Relaxed surfaces of KScO2 (R-3m)

Miller indices refer to the conventional cell with roughly a = 3.2 Å, c = 18.2 Å. A slab's termination, or an adsorbate's site, needn't be the most stable one. Unless it was free, the lattice is the bulk crystal's, which may come from another functional.

A (1 0 -1 10) slab (7 K, 14 O and 7 Sc atoms), relaxed in r2SCAN+rVV10:
28
Lattice="3.2027 0 0 0 11.0646 0 0 0 25.5024" pbc="T T F"
K 0 4.643 7.245
O 0 2.245 7.879
Sc 1.601 0.921 8.384
O 0 10.67 8.632
O 1.601 4.54 9.261
K 1.601 8.635 9.48
Sc 0 3.207 9.801
O 1.601 1.833 10.202
O 0 6.94 10.799
Sc 1.601 5.608 11.143
K 0 10.968 11.294
O 0 4.201 11.607
O 1.601 9.213 12.39
K 1.601 2.318 12.751
Sc 0 7.85 12.751
O 1.601 6.487 13.112
O 0 0.435 13.896
K 0 4.732 14.208
Sc 1.601 10.092 14.359
O 0 8.76 14.703
O 1.601 2.802 15.3
Sc 0 1.429 15.701
K 1.601 7.065 16.023
O 1.601 0.096 16.242
O 0 5.03 16.87
Sc 1.601 3.714 17.119
O 0 2.39 17.624
K 0 11.057 18.257
